Relaxed structures: Y3InS

In Y3InS, one S atom in 6 was replaced by P or Se. All runs used one cell of 30 atoms, in which the atoms and the lattice relaxed.

Y3InS (Cmcm), relaxed in HSE06:
{"group": "Cmcm", "cell": {"a": 3.955, "b": 12.937, "c": 10.289}, "sites": [["In", "4c", 0, 0.2511, 0.75], ["S", "4a", 0, 0, 0], ["Y", "4c", 0, 0.0542, 0.25], ["Y", "8f", 0, 0.3625, 0.0499]]}

Y3InS (Cmcm), relaxed in HISS:
{"group": "Cmcm", "cell": {"a": 3.962, "b": 12.973, "c": 10.263}, "sites": [["In", "4c", 0, 0.2519, 0.75], ["S", "4a", 0, 0, 0], ["Y", "4c", 0, 0.0549, 0.25], ["Y", "8f", 0, 0.3625, 0.0511]]}

P substituting for S in Y3InS (Cmcm), 1 in 6, relaxed in r2SCAN:
{"group": "C2/m", "cell": {"a": 12.984, "b": 11.895, "c": 10.335, "beta": 90.06}, "sites": [["In", "4i", 0.2476, 0.5, 0.2515], ["In", "8j", 0.2487, 0.1679, 0.2507], ["P", "2a", 0, 0, 0], ["S", "2c", 0, 0, 0.5], ["S", "4g", 0, 0.3335, 0], ["S", "4h", 0, 0.3335, 0.5], ["Y", "4i", 0.0558, 0, 0.2505], ["Y", "4i", 0.1373, 0.5, 0.9475], ["Y", "4i", 0.1377, 0.5, 0.552], ["Y", "8j", 0.0546, 0.3345, 0.2503], ["Y", "8j", 0.1377, 0.1665, 0.5502], ["Y", "8j", 0.1378, "1/6", 0.948]]}

P substituting for S in Y3InS (Cmcm), 1 in 6, relaxed in PBEsol:
{"group": "C2/m", "cell": {"a": 12.737, "b": 11.713, "c": 10.272, "beta": 90.07}, "sites": [["In", "4i", 0.2486, 0.5, 0.2511], ["In", "8j", 0.2496, 0.1674, 0.2507], ["P", "2a", 0, 0, 0], ["S", "2c", 0, 0, 0.5], ["S", "4g", 0, 0.3334, 0], ["S", "4h", 0, 0.3333, 0.5], ["Y", "4i", 0.0536, 0, 0.2507], ["Y", "4i", 0.1377, 0.5, 0.9495], ["Y", "4i", 0.138, 0.5, 0.55], ["Y", "8j", 0.0526, 0.3342, 0.2503], ["Y", "8j", 0.1382, 0.1666, 0.5489], ["Y", "8j", 0.1387, 0.1672, 0.9497]]}

P substituting for S in Y3InS (Cmcm), 1 in 6, relaxed in HSE06:
{"group": "C2/m", "cell": {"a": 12.98, "b": 11.857, "c": 10.327, "beta": 90.06}, "sites": [["In", "4i", 0.2481, 0.5, 0.2517], ["In", "8j", 0.2492, 0.1679, 0.2506], ["P", "2a", 0, 0, 0], ["S", "2c", 0, 0, 0.5], ["S", "4g", 0, 0.3333, 0], ["S", "4h", 0, 0.3335, 0.5], ["Y", "4i", 0.0544, 0, 0.2506], ["Y", "4i", 0.1368, 0.5, 0.949], ["Y", "4i", 0.1375, 0.5, 0.5504], ["Y", "8j", 0.0533, 0.3346, 0.2503], ["Y", "8j", 0.1373, 0.1665, 0.5488], ["Y", "8j", 0.1376, 0.1667, 0.9495]]}

P substituting for S in Y3InS (Cmcm), 1 in 6, relaxed in HISS:
{"group": "C2/m", "cell": {"a": 13.015, "b": 11.88, "c": 10.299, "beta": 90.05}, "sites": [["In", "4i", 0.2475, 0.5, 0.2519], ["In", "8j", 0.2485, 0.1685, 0.2507], ["P", "2a", 0, 0, 0], ["S", "2c", 0, 0, 0.5], ["S", "4g", 0, 0.3335, 0], ["S", "4h", 0, 0.3337, 0.5], ["Y", "4i", 0.0554, 0, 0.2504], ["Y", "4i", 0.137, 0.5, 0.9475], ["Y", "4i", 0.1377, 0.5, 0.552], ["Y", "8j", 0.0539, 0.3349, 0.2503], ["Y", "8j", 0.1373, 0.1665, 0.5496], ["Y", "8j", 0.1374, 0.1664, 0.9485]]}

Se substituting for S in Y3InS (Cmcm), 1 in 6, relaxed in r2SCAN:
{"group": "C2/m", "cell": {"a": 12.977, "b": 11.953, "c": 10.331, "beta": 90.02}, "sites": [["In", "4i", 0.2483, 0.5, 0.2507], ["In", "8j", 0.2483, 0.1651, 0.2512], ["S", "2c", 0, 0, 0.5], ["S", "4g", 0, 0.3335, 0], ["S", "4h", 0, 0.3337, 0.5], ["Se", "2a", 0, 0, 0], ["Y", "4i", 0.0575, 0, 0.2552], ["Y", "4i", 0.1371, 0.5, 0.9485], ["Y", "4i", 0.1379, 0.5, 0.5507], ["Y", "8j", 0.0563, 0.3334, 0.2501], ["Y", "8j", 0.1373, 0.1669, 0.5522], ["Y", "8j", 0.1408, 0.1715, 0.9462]]}

Se substituting for S in Y3InS (Cmcm), 1 in 6, relaxed in PBEsol:
{"group": "C2/m", "cell": {"a": 12.722, "b": 11.766, "c": 10.271, "beta": 90.06}, "sites": [["In", "4i", 0.2493, 0.5, 0.2502], ["In", "8j", 0.2493, 0.165, 0.2513], ["S", "2c", 0, 0, 0.5], ["S", "4g", 0, 0.3339, 0], ["S", "4h", 0, 0.3335, 0.5], ["Se", "2a", 0, 0, 0], ["Y", "4i", 0.0554, 0, 0.2554], ["Y", "4i", 0.1378, 0.5, 0.9501], ["Y", "4i", 0.1381, 0.5, 0.5487], ["Y", "8j", 0.0541, 0.3334, 0.2502], ["Y", "8j", 0.1378, 0.1669, 0.5507], ["Y", "8j", 0.1411, 0.1718, 0.9478]]}

Se substituting for S in Y3InS (Cmcm), 1 in 6, relaxed in HSE06:
{"group": "C2/m", "cell": {"a": 12.965, "b": 11.917, "c": 10.319, "beta": 90.02}, "sites": [["In", "4i", 0.2487, 0.5, 0.251], ["In", "8j", 0.2488, 0.1648, 0.251], ["S", "2c", 0, 0, 0.5], ["S", "4g", 0, 0.3334, 0], ["S", "4h", 0, 0.3338, 0.5], ["Se", "2a", 0, 0, 0], ["Y", "4i", 0.0563, 0, 0.2554], ["Y", "4i", 0.1367, 0.5, 0.9501], ["Y", "4i", 0.1379, 0.5, 0.5489], ["Y", "8j", 0.0551, 0.3333, 0.2501], ["Y", "8j", 0.1369, 0.1668, 0.5508], ["Y", "8j", 0.1407, 0.1715, 0.9477]]}

Se substituting for S in Y3InS (Cmcm), 1 in 6, relaxed in HISS:
{"group": "C2/m", "cell": {"a": 13.003, "b": 11.939, "c": 10.291, "beta": 90.01}, "sites": [["In", "4i", 0.2478, 0.5, 0.2512], ["In", "8j", 0.248, 0.1645, 0.251], ["S", "2c", 0, 0, 0.5], ["S", "4g", 0, 0.3332, 0], ["S", "4h", 0, 0.3338, 0.5], ["Se", "2a", 0, 0, 0], ["Y", "4i", 0.0567, 0, 0.2552], ["Y", "4i", 0.1366, 0.5, 0.9491], ["Y", "4i", 0.1379, 0.5, 0.5502], ["Y", "8j", 0.0559, 0.3331, 0.25], ["Y", "8j", 0.1369, 0.1669, 0.552], ["Y", "8j", 0.1407, 0.1713, 0.9463]]}
